Relaxed structures: P-62m Pd2Ge(10-11) on P213 RhSi(100)

2 cells of Pd2Ge(10-11) on 4 of RhSi(100), with [1-210] along [011]; the film is strained by −0.8% and −1.9% in the plane and +1.8% along its normal. The learned potential PET-MAD placed the film on the substrate, for up to three pairs of terminations. DFT then relaxed up to 6 Å on each side of the interface, with the rest of the substrate held and the rest of the film rigid, and the same atoms of each slab alone.

The interface (24 Ge, 48 Pd, 40 Rh and 40 Si atoms), relaxed in r2SCAN+rVV10:
152
Lattice="4.6776 4.6776 0 -9.3552 9.3552 0 0 0 35.84" pbc="T T F"
Si -0.51 1.924 6.533
Si -5.188 6.602 6.533
Si -0.51 6.602 6.533
Si -5.188 11.28 6.533
Rh 1.879 2.722 6.552
Rh -2.799 7.4 6.552
Rh 1.879 7.4 6.552
Rh -2.799 12.078 6.552
Si -2.75 5.088 7.199
Si 1.928 5.088 7.199
Si -7.427 9.765 7.199
Si -2.75 9.765 7.199
Rh -0.437 4.27 7.332
Rh 4.241 4.27 7.332
Rh -5.114 8.947 7.332
Rh -0.437 8.947 7.332
Si -1.905 2.77 8.748
Si -6.582 7.448 8.748
Si -1.905 7.448 8.748
Si -6.582 12.125 8.748
Rh 0.424 1.891 8.803
Rh -4.253 6.569 8.803
Rh 0.424 6.569 8.803
Rh -4.253 11.246 8.803
Si -4.247 4.249 9.607
Si 0.431 4.249 9.607
Rh -1.906 5.128 9.641
Rh 2.772 5.128 9.641
Si -8.924 8.927 9.607
Si -4.247 8.927 9.607
Rh -6.584 9.805 9.641
Rh -1.906 9.805 9.641
Si -0.439 1.909 11.089
Rh -2.784 2.797 11.074
Rh 1.894 2.797 11.074
Si -5.116 6.587 11.089
Si -0.439 6.587 11.089
Rh -7.461 7.474 11.074
Rh -2.784 7.474 11.074
Si -5.116 11.264 11.089
Si -2.786 5.105 11.933
Si 1.892 5.106 11.937
Si -7.453 9.793 11.94
Si -2.766 9.784 11.944
Rh -0.459 4.213 11.964
Rh 4.223 4.237 11.96
Rh -5.13 8.901 11.955
Rh -0.455 8.892 11.957
Rh 0.448 1.882 13.423
Si -1.923 2.754 13.424
Si 2.768 2.776 13.427
Rh 0.42 6.516 13.396
Rh -4.244 6.553 13.382
Si -6.575 7.444 13.391
Si -1.926 7.448 13.417
Rh -4.232 11.223 13.364
Si 0.372 4.207 14.323
Rh -1.933 5.117 14.271
Rh 2.792 5.128 14.299
Si -8.93 8.934 14.273
Si -4.23 8.932 14.266
Si 0.383 8.917 14.29
Rh -6.54 9.831 14.284
Rh -1.87 9.814 14.292
Rh -2.818 12.151 15.612
Rh 1.892 2.771 15.737
Rh -2.82 7.494 15.683
Rh 1.782 7.463 15.663
Si -5.151 6.634 15.82
Si -0.55 6.663 15.752
Si -5.067 11.254 15.806
Si -0.425 1.884 15.868
Si 1.756 5.114 16.43
Si -2.862 5.148 16.494
Si -7.533 9.835 16.519
Rh -0.58 4.155 16.57
Rh -5.015 8.991 16.596
Rh -5.092 13.577 16.628
Rh -0.587 8.979 16.693
Si -2.806 9.901 16.651
Pd 0.266 6.311 17.961
Pd -4.263 6.582 18.091
Pd -7.039 8.134 18.161
Pd -6.103 10.906 18.277
Pd 2.244 4.177 18.482
Pd -3.2 4.05 18.551
Ge -4.584 12.765 18.979
Pd -3.166 10.457 19.096
Ge -4.94 8.796 19.204
Ge -1.721 5.829 19.318
Pd -0.559 3.631 19.39
Ge 2.265 6.578 19.362
Ge -0.81 9.393 19.442
Ge 1.516 2.304 19.992
Pd -0.402 0.802 20.146
Pd -2.721 7.881 20.119
Pd -0.034 7.243 20.612
Pd -7.134 9.316 20.646
Pd -5.586 6.891 20.692
Pd 1.479 4.708 21.02
Pd -3.358 5.238 21.198
Pd -5.648 12.223 21.213
Pd -4.506 9.672 21.602
Pd -2.14 2.7 21.714
Ge -3.037 11.61 21.882
Ge -0.699 4.616 22.015
Pd 0.606 2.33 22.433
Ge -3.707 7.504 22.383
Pd -1.766 9.411 22.42
Ge 3.397 5.184 22.456
Ge -6.477 10.394 22.948
Ge 0.505 8.087 22.961
Pd -1.499 6.632 23.076
Pd -8.477 8.911 23.116
Pd 1.144 5.61 23.635
Pd -5.872 7.949 23.635
Pd 2.801 3.305 23.948
Pd -4.215 5.643 23.948
Pd -1.868 3.973 24.223
Pd -4.207 10.989 24.223
Pd -0.895 1.387 24.749
Pd -3.234 8.403 24.749
Ge 0.586 3.317 24.989
Ge -1.753 10.333 24.989
Ge -2.278 6.224 25.439
Pd -0.462 8.049 25.443
Pd -7.478 10.388 25.443
Ge -4.617 13.241 25.439
Ge 1.756 6.769 25.942
Ge -5.26 9.108 25.942
Pd -0.177 5.223 26.287
Pd -7.194 7.562 26.287
Pd 2.483 4.319 26.61
Pd -4.533 6.658 26.61
Pd -2.905 4.36 26.885
Pd -5.244 11.377 26.885
Pd -0.824 2.624 27.45
Pd -3.162 9.64 27.45
Pd -1.943 7.147 27.755
Pd -8.96 9.486 27.755
Ge 1.838 2.046 27.944
Ge -0.501 9.063 27.944
Pd 0.839 6.827 28.359
Pd -6.177 9.166 28.359
Ge -1.164 4.957 28.672
Ge -3.503 11.973 28.672
Ge 2.952 5.539 28.943
Ge -4.064 7.878 28.943
Pd 1.012 4.086 28.986
Pd -6.004 6.425 28.986
Pd -3.442 5.468 29.354
Pd -5.781 12.485 29.354

The strained slab of P-62m Pd2Ge(10-11) alone (24 Ge and 48 Pd atoms), relaxed in r2SCAN+rVV10:
72
Lattice="4.6776 4.6776 0 -9.3552 9.3552 0 0 0 25.6" pbc="T T F"
Pd 0.26 5.73 7.152
Pd -6.757 8.068 7.152
Pd 2.527 4.051 7.529
Pd -4.489 6.39 7.53
Pd -3.466 3.853 8
Ge -1.994 5.788 8.011
Pd -5.805 10.869 7.999
Ge -4.333 12.804 8.011
Ge 2.291 6.424 8.196
Ge -4.727 8.763 8.198
Pd -0.685 3.573 8.506
Pd -3.025 10.589 8.507
Ge 1.497 2.314 9.024
Ge -0.842 9.33 9.024
Pd -0.392 0.805 9.225
Pd -2.731 7.822 9.225
Pd -0.219 6.808 9.702
Pd -7.235 9.146 9.702
Pd 1.477 4.618 10.011
Pd -5.54 6.957 10.012
Pd -3.242 5.27 10.371
Pd -5.581 12.287 10.371
Pd -2.277 2.632 10.663
Pd -4.616 9.649 10.664
Ge -0.772 4.571 10.987
Ge -3.11 11.588 10.987
Pd 0.507 2.356 11.513
Ge 3.333 5.194 11.529
Ge -3.683 7.533 11.529
Pd -1.832 9.372 11.513
Ge 0.462 8.062 11.969
Ge -6.554 10.401 11.969
Pd -1.496 6.588 12.211
Pd -8.512 8.927 12.21
Pd 1.105 5.574 12.717
Pd -5.912 7.913 12.717
Pd 2.762 3.269 13.03
Pd -4.254 5.608 13.03
Pd -1.907 3.938 13.305
Pd -4.246 10.954 13.305
Pd -0.934 1.352 13.831
Pd -3.273 8.368 13.831
Ge 0.547 3.281 14.071
Ge -1.792 10.298 14.071
Ge -2.317 6.189 14.522
Pd -0.501 8.014 14.525
Pd -7.518 10.352 14.525
Ge -4.656 13.205 14.522
Ge 1.717 6.734 15.024
Ge -5.299 9.073 15.024
Pd -0.217 5.188 15.369
Pd -7.233 7.527 15.369
Pd 2.444 4.284 15.693
Pd -4.572 6.622 15.693
Pd -2.945 4.325 15.967
Pd -5.284 11.341 15.967
Pd -0.863 2.589 16.532
Pd -3.202 9.605 16.532
Pd -1.983 7.112 16.837
Pd -8.999 9.45 16.837
Ge 1.799 2.011 17.026
Ge -0.54 9.027 17.026
Pd 0.8 6.791 17.441
Pd -6.217 9.13 17.441
Ge -1.203 4.921 17.753
Ge -3.542 11.938 17.753
Ge 2.913 5.503 18.025
Ge -4.104 7.842 18.025
Pd 0.973 4.05 18.068
Pd -6.043 6.389 18.068
Pd -3.481 5.433 18.436
Pd -5.82 12.45 18.436

The interface (24 Ge, 48 Pd, 40 Rh and 40 Si atoms), relaxed in r2SCAN+rVV10:
152
Lattice="4.6776 4.6776 0 -9.3552 9.3552 0 0 0 36" pbc="T T F"
Si -0.51 1.924 6.555
Rh 1.879 2.722 6.574
Si -5.188 6.602 6.555
Si -0.51 6.602 6.555
Rh -2.799 7.4 6.574
Rh 1.879 7.4 6.574
Si -5.188 11.28 6.555
Rh -2.799 12.078 6.574
Si -2.75 5.088 7.221
Si 1.928 5.088 7.221
Si -7.427 9.765 7.221
Si -2.75 9.765 7.221
Rh -0.437 4.27 7.354
Rh 4.241 4.27 7.354
Rh -5.114 8.947 7.354
Rh -0.437 8.947 7.354
Rh 0.424 1.891 8.825
Si -1.905 2.77 8.77
Rh -4.253 6.569 8.825
Rh 0.424 6.569 8.825
Si -6.582 7.448 8.77
Si -1.905 7.448 8.77
Rh -4.253 11.246 8.825
Si -6.582 12.125 8.77
Si -4.247 4.249 9.629
Si 0.431 4.249 9.629
Si -8.924 8.927 9.629
Si -4.247 8.927 9.629
Rh -1.906 5.128 9.663
Rh 2.772 5.128 9.663
Rh -6.584 9.805 9.663
Rh -1.906 9.805 9.663
Si -0.439 1.909 11.111
Rh -2.784 2.797 11.096
Rh 1.894 2.797 11.096
Si -5.116 6.587 11.111
Si -0.439 6.587 11.111
Rh -7.461 7.474 11.096
Rh -2.784 7.474 11.096
Si -5.116 11.264 11.111
Rh -0.474 4.215 12.005
Rh 4.22 4.229 11.975
Si -2.766 5.103 11.978
Si 1.884 5.106 11.957
Rh -5.127 8.895 11.974
Rh -0.448 8.889 11.986
Si -7.456 9.794 11.955
Si -2.757 9.776 11.958
Rh 0.43 1.88 13.434
Si 2.761 2.765 13.443
Rh -4.21 6.542 13.407
Rh 0.426 6.517 13.424
Si -6.562 7.44 13.394
Rh -4.223 11.205 13.369
Si -1.925 2.756 13.47
Si -1.902 7.431 13.456
Rh 2.764 5.102 14.305
Si -8.933 8.933 14.255
Si -4.241 8.934 14.283
Si 0.424 8.924 14.316
Rh -6.539 9.829 14.29
Rh -1.843 9.828 14.305
Si 0.384 4.213 14.371
Rh -1.895 5.125 14.408
Rh -2.831 12.162 15.596
Rh 1.787 7.446 15.71
Rh -2.823 7.561 15.699
Rh 1.854 2.76 15.758
Si -5.126 6.675 15.805
Si -0.542 6.664 15.842
Si -5.101 11.267 15.809
Si -0.47 1.857 15.85
Si -2.85 9.901 16.544
Si 1.9 5.088 16.574
Rh -5.098 9.04 16.641
Si -7.508 9.757 16.562
Rh -5.093 13.562 16.595
Rh -0.53 4.084 16.691
Si -2.815 4.964 16.742
Rh -0.515 8.991 16.694
Pd 0.422 6.34 18.024
Pd -4.131 6.717 18.054
Pd -6.821 7.607 18.164
Pd -6.281 11.087 18.219
Ge 0.868 2.975 18.463
Pd 2.692 4.631 18.78
Ge -1.479 9.897 18.871
Ge -4.336 13.23 18.928
Ge -1.912 6.267 18.991
Pd -3.787 4.242 19.135
Ge -4.928 8.93 19.209
Pd -1.003 4.064 19.682
Ge 2.182 6.772 19.848
Pd -3.679 10.915 19.857
Pd -0.024 1.446 20.257
Pd -2.711 8.293 20.28
Pd -7.099 9.203 20.471
Pd -0.193 6.823 20.717
Pd -5.541 6.862 20.766
Pd 1.448 4.462 21.092
Pd -5.289 12.851 21.264
Pd -2.94 5.779 21.368
Ge -7.208 11.36 21.632
Ge -0.206 9.027 21.71
Ge -0.794 4.87 22.116
Ge -3.112 11.969 22.051
Pd -2.61 3.071 22.161
Pd -5.028 10.086 22.179
Ge 3.345 5.405 22.647
Ge -3.708 7.791 22.642
Pd -2.229 9.783 22.797
Pd 0.121 2.685 22.887
Pd -1.278 7.15 23.346
Pd -8.184 9.485 23.277
Pd 1.098 5.497 23.64
Pd -5.919 7.836 23.64
Pd 2.744 3.196 23.956
Pd -4.273 5.535 23.956
Pd -1.666 4.526 24.417
Pd -4.005 11.542 24.417
Ge 1.06 7.728 24.662
Ge -5.957 10.066 24.662
Ge 0.496 3.597 25.148
Ge -1.842 10.613 25.148
Pd -1.367 1.744 25.172
Pd -3.706 8.76 25.172
Ge -2.392 6.517 25.645
Ge -4.731 13.533 25.645
Pd 1.436 1.461 25.915
Pd -0.903 8.477 25.915
Pd 0.08 5.834 26.339
Pd -6.936 8.173 26.339
Pd 2.388 4.126 26.65
Pd -4.628 6.465 26.65
Pd -2.958 4.208 26.936
Pd -5.297 11.224 26.936
Pd -0.433 3.23 27.442
Pd -2.771 10.246 27.442
Ge 2.381 6.379 27.738
Ge -4.635 8.718 27.738
Pd -0.05 0.464 28.065
Pd -2.389 7.481 28.065
Ge 1.665 2.306 28.345
Ge -0.674 9.322 28.345
Ge -1.125 5.28 28.657
Ge -3.464 12.296 28.657
Pd 0.357 7.219 28.786
Pd -6.659 9.558 28.786
Pd 1.291 4.626 29.136
Pd -5.725 6.965 29.136
Pd -3.377 5.362 29.49
Pd -5.716 12.379 29.49

The strained slab of P-62m Pd2Ge(10-11) alone (24 Ge and 48 Pd atoms), relaxed in r2SCAN+rVV10:
72
Lattice="4.6776 4.6776 0 -9.3552 9.3552 0 0 0 25.6" pbc="T T F"
Pd 0.285 5.656 7.12
Pd -6.731 7.996 7.121
Pd 2.847 4.68 7.545
Pd -4.169 7.019 7.545
Ge 0.919 3.202 7.575
Ge -1.419 10.219 7.574
Ge -1.999 6.127 7.858
Ge -4.337 13.143 7.859
Pd -3.984 4.277 8.163
Pd -6.323 11.293 8.164
Ge 2.042 6.721 8.582
Ge -4.973 9.059 8.583
Pd -1.178 3.95 8.744
Pd -3.517 10.966 8.744
Pd 0.013 1.442 9.079
Pd -2.325 8.459 9.077
Pd -0.216 6.722 9.618
Pd -7.233 9.061 9.619
Pd 1.42 4.421 9.927
Pd -5.596 6.76 9.927
Pd -2.956 5.862 10.253
Pd -5.295 12.878 10.253
Ge -0.201 8.975 10.595
Ge -7.218 11.314 10.596
Pd -2.655 3.026 11.057
Ge -0.844 4.857 11.069
Pd -4.993 10.043 11.058
Ge -3.183 11.873 11.069
Ge 3.3 5.423 11.571
Ge -3.715 7.761 11.573
Pd 0.101 2.679 11.766
Pd -2.238 9.695 11.765
Pd -1.257 7.106 12.29
Pd -8.275 9.444 12.29
Pd 1.079 5.447 12.581
Pd -5.937 7.786 12.581
Pd 2.725 3.147 12.897
Pd -4.292 5.486 12.897
Pd -1.684 4.476 13.358
Pd -4.023 11.493 13.358
Ge 1.041 7.678 13.603
Ge -5.975 10.017 13.603
Pd -1.385 1.694 14.114
Ge 0.478 3.547 14.089
Pd -3.724 8.71 14.114
Ge -1.861 10.563 14.089
Ge -2.411 6.467 14.586
Ge -4.75 13.484 14.586
Pd -0.921 8.427 14.857
Pd -7.938 10.766 14.857
Pd 0.062 5.785 15.281
Pd -6.955 8.123 15.281
Pd 2.37 4.077 15.591
Pd -4.647 6.416 15.591
Pd -2.977 4.158 15.877
Pd -5.316 11.174 15.877
Pd -0.451 3.18 16.384
Pd -2.79 10.197 16.384
Ge 2.363 6.33 16.68
Ge -4.654 8.668 16.68
Pd -0.069 0.415 17.006
Pd -2.408 7.431 17.006
Ge 1.646 2.256 17.286
Ge -0.693 9.272 17.286
Ge -1.144 5.23 17.598
Ge -3.482 12.246 17.598
Pd 0.339 7.17 17.727
Pd -6.678 9.509 17.727
Pd 1.273 4.577 18.078
Pd -5.744 6.916 18.078
Pd -3.396 5.313 18.431
Pd -5.734 12.329 18.431

The interface (24 Ge, 48 Pd, 40 Rh and 40 Si atoms), relaxed in r2SCAN+rVV10:
152
Lattice="4.6776 4.6776 0 -9.3552 9.3552 0 0 0 36" pbc="T T F"
Si -0.51 1.924 6.579
Rh 1.879 2.722 6.598
Si -5.188 6.602 6.579
Si -0.51 6.602 6.579
Rh -2.799 7.4 6.598
Rh 1.879 7.4 6.598
Si -5.188 11.28 6.579
Rh -2.799 12.078 6.598
Si -2.75 5.088 7.245
Si 1.928 5.088 7.245
Si -7.427 9.765 7.245
Si -2.75 9.765 7.245
Rh -0.437 4.27 7.378
Rh 4.241 4.27 7.378
Rh -5.114 8.947 7.378
Rh -0.437 8.947 7.378
Rh 0.424 1.891 8.849
Si -1.905 2.77 8.794
Rh -4.253 6.569 8.849
Rh 0.424 6.569 8.849
Si -6.582 7.448 8.794
Si -1.905 7.448 8.794
Rh -4.253 11.246 8.849
Si -6.582 12.125 8.794
Si -4.247 4.249 9.652
Si 0.431 4.249 9.652
Rh -1.906 5.128 9.687
Rh 2.772 5.128 9.687
Si -8.924 8.927 9.652
Si -4.247 8.927 9.652
Rh -6.584 9.805 9.687
Rh -1.906 9.805 9.687
Si -0.439 1.909 11.134
Rh -2.784 2.797 11.12
Rh 1.894 2.797 11.12
Si -5.116 6.587 11.134
Si -0.439 6.587 11.134
Rh -7.461 7.474 11.12
Rh -2.784 7.474 11.12
Si -5.116 11.264 11.134
Rh -0.458 4.227 12.009
Rh 4.218 4.222 11.991
Si -2.766 5.112 11.994
Si 1.898 5.106 11.981
Rh -5.134 8.894 12.009
Rh -0.449 8.906 12.01
Si -7.454 9.795 11.982
Si -2.776 9.783 11.983
Rh 0.423 1.87 13.435
Rh -4.216 6.554 13.444
Rh 0.454 6.563 13.426
Rh -4.238 11.22 13.422
Si -1.908 2.776 13.468
Si 2.76 2.768 13.479
Si -6.593 7.446 13.453
Si -1.892 7.455 13.479
Si 0.435 4.244 14.327
Si -4.22 4.266 14.324
Rh 2.759 5.142 14.327
Si -4.258 8.921 14.336
Rh -6.55 9.803 14.337
Rh -1.88 9.822 14.34
Si -4.262 13.59 14.252
Rh -1.827 5.144 14.368
Rh -2.788 2.807 15.729
Rh 1.816 2.813 15.73
Rh -2.829 7.502 15.741
Rh -2.858 12.143 15.734
Si -5.17 6.65 15.788
Si -0.498 2.001 15.858
Si -0.413 6.627 15.852
Si -5.147 11.264 15.906
Rh 4.115 4.243 16.542
Si -7.567 9.735 16.495
Si -2.909 9.896 16.547
Si -2.707 5.083 16.649
Rh -0.355 8.995 16.628
Si 1.827 5.181 16.684
Rh -5.203 8.941 16.74
Rh -0.419 4.305 16.797
Pd 0.527 1.66 18.094
Ge -4.13 6.614 18.16
Pd -2.49 8.502 18.35
Pd -3.568 12.873 18.586
Ge 0.055 7.732 18.672
Ge -6.432 10.186 18.705
Ge 3.455 4.49 18.846
Pd -1.736 5.841 18.81
Pd 1.193 5.565 19.187
Ge -0.394 3.643 19.288
Ge -2.623 10.731 19.413
Pd -5.645 7.973 19.546
Pd -5.047 5.192 20.011
Pd 2.069 2.905 20.067
Pd -2.7 3.601 20.257
Pd -4.851 10.771 20.425
Pd -0.894 1.476 20.618
Pd -3.187 8.493 20.9
Pd -7.66 9.678 21.018
Pd -0.674 7.291 21.091
Ge -2.634 5.83 21.309
Ge -4.863 12.903 21.528
Pd -0.321 4.54 21.73
Ge 1.478 6.396 21.777
Ge -5.502 8.815 21.887
Pd -2.615 11.63 21.892
Ge 0.948 2.291 22.407
Ge -1.351 9.284 22.46
Pd 2.436 4.283 22.564
Pd -4.568 6.595 22.572
Pd -3.602 3.989 23.075
Pd -6.006 11.02 23.097
Pd -1.312 2.353 23.341
Pd -3.638 9.401 23.443
Pd -1.932 7.056 23.702
Pd -8.948 9.395 23.702
Pd 0.65 6.062 24.184
Pd -6.366 8.401 24.184
Ge -1.293 4.572 24.422
Ge -3.632 11.589 24.422
Pd 0.975 3.241 24.876
Ge 2.844 5.135 24.872
Ge -4.172 7.474 24.872
Pd -1.364 10.257 24.876
Ge -0.059 8.031 25.444
Ge -7.075 10.37 25.444
Pd -3.269 5.32 25.671
Pd -5.608 12.336 25.671
Pd -2.262 2.712 26.111
Pd -4.601 9.729 26.111
Pd 0.04 0.972 26.412
Pd -2.299 7.989 26.412
Pd -0.659 5.707 26.693
Pd -7.675 8.046 26.693
Pd 1.921 4.77 27.095
Pd -5.095 7.108 27.095
Ge -0.003 3.223 27.457
Ge -2.342 10.239 27.457
Pd -0.083 8.974 27.894
Pd -7.1 11.313 27.894
Ge -3.057 6.146 28.099
Ge -5.396 13.162 28.099
Ge 1.226 6.737 28.532
Ge -5.79 9.075 28.532
Pd -2.024 4.044 28.65
Pd -4.363 11.061 28.65
Pd -1.021 1.45 28.942
Pd -3.36 8.466 28.942
Pd -1.073 6.772 29.295
Pd -8.089 9.111 29.295
Pd 0.621 4.479 29.466
Pd -6.395 6.818 29.466

The strained slab of P-62m Pd2Ge(10-11) alone (24 Ge and 48 Pd atoms), relaxed in r2SCAN+rVV10:
72
Lattice="4.6776 4.6776 0 -9.3552 9.3552 0 0 0 25.6" pbc="T T F"
Pd 0.338 1.58 7.205
Pd -2 8.596 7.205
Ge 3.315 4.573 7.52
Ge -3.702 6.913 7.518
Ge 0.212 7.699 7.598
Ge -6.805 10.038 7.599
Pd -1.515 5.869 7.866
Pd -3.854 12.884 7.865
Ge -0.292 3.664 8.313
Ge -2.63 10.68 8.314
Pd 1.254 5.58 8.426
Pd -5.762 7.918 8.426
Pd 2.126 2.917 8.87
Pd -4.888 5.256 8.869
Pd -2.611 3.634 9.17
Pd -4.951 10.651 9.17
Pd -0.892 1.437 9.627
Pd -3.23 8.454 9.627
Pd -0.63 7.398 10.046
Pd -7.646 9.737 10.046
Ge -2.568 5.856 10.255
Ge -4.907 12.872 10.256
Pd -0.343 4.608 10.758
Ge 1.511 6.476 10.764
Ge -5.505 8.815 10.764
Pd -2.682 11.624 10.758
Ge 0.97 2.326 11.33
Ge -1.369 9.342 11.331
Pd 2.448 4.293 11.426
Pd -4.569 6.632 11.426
Pd -3.582 4.035 11.985
Pd -5.922 11.051 11.986
Pd -1.288 2.369 12.29
Pd -3.626 9.386 12.29
Pd -1.93 7.062 12.601
Pd -8.946 9.401 12.601
Pd 0.653 6.068 13.083
Pd -6.364 8.407 13.083
Ge -1.291 4.579 13.321
Ge -3.63 11.595 13.321
Pd 0.977 3.247 13.775
Ge 2.846 5.141 13.77
Ge -4.17 7.48 13.77
Pd -1.362 10.264 13.775
Ge -0.057 8.038 14.343
Ge -7.073 10.376 14.343
Pd -3.267 5.327 14.57
Pd -5.606 12.343 14.57
Pd -2.26 2.719 15.01
Pd -4.599 9.735 15.01
Pd 0.042 0.979 15.311
Pd -2.297 7.995 15.311
Pd -0.656 5.714 15.592
Pd -7.673 8.052 15.592
Pd 1.923 4.776 15.994
Pd -5.093 7.115 15.994
Ge -0.001 3.229 16.356
Ge -2.34 10.246 16.356
Pd -0.081 8.981 16.793
Pd -7.098 11.32 16.793
Ge -3.055 6.152 16.997
Ge -5.394 13.168 16.997
Ge 1.228 6.743 17.431
Ge -5.788 9.082 17.431
Pd -2.022 4.051 17.549
Pd -4.361 11.067 17.549
Pd -1.019 1.456 17.84
Pd -3.358 8.472 17.84
Pd -1.071 6.779 18.194
Pd -8.087 9.118 18.194
Pd 0.623 4.485 18.365
Pd -6.393 6.824 18.365
